Crystal record: Na2Al2Po3Te (Fmm2)

Na2Al2Po3Te was modelled from NaAlPo2 (I4/mcm; itself a constructed crystal) by replacing 25% of the Po by Te in an ordered pattern.

We optimised the atoms and lattice with plane-wave r2SCAN in our DFT code, keeping the symmetry. We then ran the hybrid HSE06 (VASP) on the result. For comparison we relaxed it with PBEsol (our DFT code).

Computing times, on virtual CPUs of a shared Intel Xeon server
Method | k-points | One run
r2SCAN (our DFT code) | 4×4×4 | 1.9 min on 1 CPU
PBEsol (our DFT code) | 4×4×4 | 86 s on 1 CPU
HSE06 (VASP) | 3×3×3 | not given
M06-HF (VASP) | 3×3×3 | not given
One run is the wall time to compute the 8-atom cell from scratch, at fixed geometry with those k-points, plus any analysis of its bands, orbitals and charges, which differs between methods.

Spin-orbit coupling is left out of the properties listed below, though the crystal holds Te. Spin-orbit coupling splits the 6p bands of Po by 2 eV or more, so the gaps, masses and densities of states of a method without it are rough.

The crystal is orthorhombic (Fmm2). Its primitive cell in extended XYZ format, in Å:
8
Lattice="-4.2344 4.2344 3.4993 4.2344 -4.2344 3.4993 4.221 4.221 -3.4993" pbc="T T T"
Na 4.218 4.218 -1.75
Na 4.218 4.218 1.75
Al 0.006 4.241 1.73
Al 4.241 0.006 1.77
Te 1.431 5.665 0
Po 2.741 -1.493 3.499
Po 2.757 1.492 0
Po 1.492 2.757 3.499

At 0 K, r2SCAN finds no imaginary vibration at the zone centre, though PBEsol finds almost no stiffness against one strain.

Property | r2SCAN | HSE06 | PBEsol
Band gap (eV) | 1.40 | 1.60 | 0.86
Formation energy (eV/atom) | −0.655 | n/a | −0.489
Volume per atom (Å³) | 31.27 | n/a | 29.67
Mean static permittivity | 20.2 | n/a | n/a

In r2SCAN the gap is nearly direct; the valence edge is mainly Po p; the conduction edge is mainly Al s and Po p. M06-HF typically makes a semiconductor's gap 4.5 eV too wide. The hybrid M06-HF in the program VASP disagrees on the band gap, giving 6.02 eV.